Relaxed structures: P-3m1 ZrS2(0001) on I4/mmm OsAl2(101)

5 cells of ZrS2(0001) on 4 of OsAl2(101), with [1-100] along [010]; the film is strained by −1.1% and −3.6% in the plane and +2.9% along its normal. The learned potential PET-MAD placed the film on the substrate, for up to three pairs of terminations. DFT then relaxed up to 6 Å on each side of the interface, with the rest of the substrate held and the rest of the film rigid, and the same atoms of each slab alone.

The interface (64 Al, 32 Os, 40 S and 20 Zr atoms), relaxed in r2SCAN+rVV10:
156
Lattice="6.2982 0 0 -3.1491 8.8632 0 0 0 60.48" pbc="T T F"
Al 1.574 0.764 7.648
Al 4.723 0.764 7.648
Al 0 5.195 7.648
Al 3.149 5.195 7.648
Os 1.576 3.479 8.63
Os 4.725 3.479 8.63
Os 0.002 7.91 8.63
Os 3.151 7.91 8.63
Al 0.001 1.676 9.568
Al 3.151 1.676 9.568
Al -1.573 6.108 9.568
Al 1.576 6.108 9.568
Al 0.001 4.126 10.483
Al 3.15 4.126 10.483
Al -1.573 8.558 10.483
Al 1.576 8.558 10.483
Os 1.575 2.321 11.568
Os 4.724 2.321 11.568
Os 0.001 6.752 11.568
Os 3.15 6.752 11.568
Al 0.001 0.507 12.523
Al 3.15 0.507 12.523
Al -1.574 4.938 12.523
Al 1.575 4.938 12.523
Al 0 2.972 13.499
Al 3.149 2.972 13.499
Al -1.575 7.404 13.499
Al 1.575 7.404 13.499
Os 1.575 1.163 14.496
Os 4.724 1.163 14.496
Os 0 5.594 14.496
Os 3.149 5.594 14.496
Al 1.575 3.785 15.492
Al 4.724 3.785 15.492
Al 0 8.217 15.492
Al 3.149 8.217 15.492
Al 0 1.853 16.442
Al 3.149 1.853 16.442
Al -1.575 6.285 16.442
Al 1.575 6.285 16.442
Os 1.575 0.044 17.439
Os 4.724 0.044 17.439
Os 0 4.476 17.439
Os 3.149 4.476 17.439
Al 1.575 2.666 18.436
Al 4.724 2.666 18.436
Al 0 7.098 18.436
Al 3.149 7.098 18.436
Al 0 0.734 19.386
Al 3.149 0.734 19.386
Al -1.575 5.166 19.386
Al 1.575 5.166 19.386
Os 0 3.357 20.383
Os 3.149 3.357 20.383
Os -1.575 7.788 20.383
Os 1.575 7.788 20.383
Al 1.575 1.547 21.38
Al 4.724 1.547 21.38
Al 0 5.979 21.38
Al 3.149 5.979 21.38
Al 1.575 4.047 22.33
Al 4.724 4.047 22.33
Al 0 8.479 22.33
Al 3.149 8.479 22.33
Os 0 2.238 23.326
Os 3.149 2.238 23.326
Os -1.575 6.669 23.326
Os 1.575 6.669 23.326
Al 1.575 0.428 24.323
Al 4.724 0.428 24.323
Al 0 4.86 24.323
Al 3.149 4.86 24.323
Al 1.574 2.925 25.274
Al 4.726 2.929 25.275
Al -0.002 7.361 25.281
Al 3.15 7.363 25.285
Os -1.577 5.552 26.249
Os 0.001 1.107 26.282
Os 3.147 1.111 26.279
Os 1.575 5.548 26.266
Al 0.012 3.707 27.29
Al 3.146 3.729 27.274
Al -1.58 8.158 27.311
Al 1.568 8.154 27.313
Al 4.712 1.745 28.243
Al -0.008 6.163 28.183
Al 1.585 1.744 28.272
Al 3.152 6.2 28.257
Os 4.72 4.364 29.121
Os 1.621 4.376 29.195
Os -0.021 8.816 29.242
Os 3.131 8.777 29.24
Al -0.017 2.637 30.059
Al -1.507 6.967 30.136
Al 1.449 6.969 30.141
Al 3.192 2.652 30.198
S 3.062 8.104 31.75
S 3.003 0.829 31.784
S 2.823 4.41 31.996
S -0.013 6.159 32.045
S -0.139 2.678 32.283
Zr 4.045 6.204 33.419
Zr 1.035 8.012 33.536
Zr 0.977 0.807 33.615
Zr 3.964 2.723 33.603
Zr 0.876 4.482 33.798
S 5.157 0.915 35.007
S -1.07 7.907 34.959
S 1.973 2.608 35.119
S -1.266 4.467 35.075
S 2.07 6.275 35.053
S 3.072 0.882 37.99
S -0.077 2.655 37.99
S 3.072 4.428 37.99
S -0.077 6.2 37.99
S 3.072 7.973 37.99
Zr 0.986 0.883 39.473
Zr 4.135 2.655 39.473
Zr 0.986 4.428 39.473
Zr -2.163 6.201 39.473
Zr 0.986 7.973 39.473
S 5.193 0.883 40.956
S 2.044 2.656 40.956
S -1.105 4.429 40.956
S 2.044 6.201 40.956
S -1.105 7.974 40.956
S 3.072 0.882 44.018
S -0.077 2.655 44.018
S 3.072 4.428 44.018
S -0.077 6.2 44.018
S 3.072 7.973 44.018
Zr 0.986 0.883 45.501
Zr 4.135 2.655 45.501
Zr 0.986 4.428 45.501
Zr -2.163 6.201 45.501
Zr 0.986 7.973 45.501
S 5.193 0.883 46.984
S 2.044 2.656 46.984
S -1.105 4.429 46.984
S 2.044 6.201 46.984
S -1.105 7.974 46.984
S 3.107 0.883 49.935
S -0.043 2.656 49.935
S 3.107 4.428 49.935
S -0.043 6.201 49.935
S 3.107 7.974 49.935
Zr 1.02 0.876 51.411
Zr 4.169 2.649 51.411
Zr 1.02 4.422 51.411
Zr -2.13 6.194 51.411
Zr 1.02 7.967 51.411
S 5.233 0.884 52.893
S 2.084 2.657 52.893
S -1.065 4.43 52.893
S 2.084 6.202 52.893
S -1.065 7.975 52.893

The strained slab of P-3m1 ZrS2(0001) alone (40 S and 20 Zr atoms), relaxed in r2SCAN+rVV10:
60
Lattice="6.2982 0 0 -3.1491 8.8632 0 0 0 34.56" pbc="T T F"
S 3.022 0.872 6.889
S -0.126 2.645 6.888
S 3.022 4.418 6.889
S -0.127 6.19 6.89
S 3.022 7.963 6.89
Zr 0.938 0.869 8.372
Zr 4.088 2.642 8.369
Zr 0.938 4.415 8.372
Zr 4.087 6.187 8.371
Zr 0.938 7.96 8.372
S 5.149 0.875 9.846
S 2.001 2.647 9.846
S -1.149 4.42 9.846
S 2.001 6.192 9.848
S -1.149 7.965 9.847
S 3.066 0.863 12.768
S -0.084 2.635 12.768
S 3.065 4.408 12.768
S -0.084 6.18 12.768
S 3.066 7.953 12.768
Zr 0.98 0.863 14.252
Zr 4.129 2.636 14.252
Zr 0.98 4.408 14.252
Zr -2.17 6.181 14.252
Zr 0.98 7.954 14.252
S 5.187 0.864 15.735
S 2.038 2.636 15.735
S -1.111 4.409 15.735
S 2.038 6.182 15.735
S -1.111 7.954 15.735
S 3.066 0.863 18.796
S -0.084 2.635 18.796
S 3.065 4.408 18.796
S -0.084 6.18 18.796
S 3.066 7.953 18.796
Zr 0.98 0.863 20.28
Zr 4.129 2.636 20.28
Zr 0.98 4.408 20.28
Zr -2.17 6.181 20.28
Zr 0.98 7.954 20.28
S 5.187 0.864 21.763
S 2.038 2.636 21.763
S -1.111 4.409 21.763
S 2.038 6.182 21.763
S -1.111 7.954 21.763
S 3.1 0.863 24.713
S -0.049 2.636 24.713
S 3.1 4.409 24.713
S -0.049 6.181 24.713
S 3.1 7.954 24.713
Zr 1.013 0.857 26.19
Zr 4.162 2.629 26.19
Zr 1.013 4.402 26.19
Zr -2.136 6.175 26.19
Zr 1.013 7.947 26.19
S 5.226 0.865 27.671
S 2.077 2.638 27.671
S -1.072 4.41 27.671
S 2.077 6.183 27.671
S -1.072 7.955 27.671
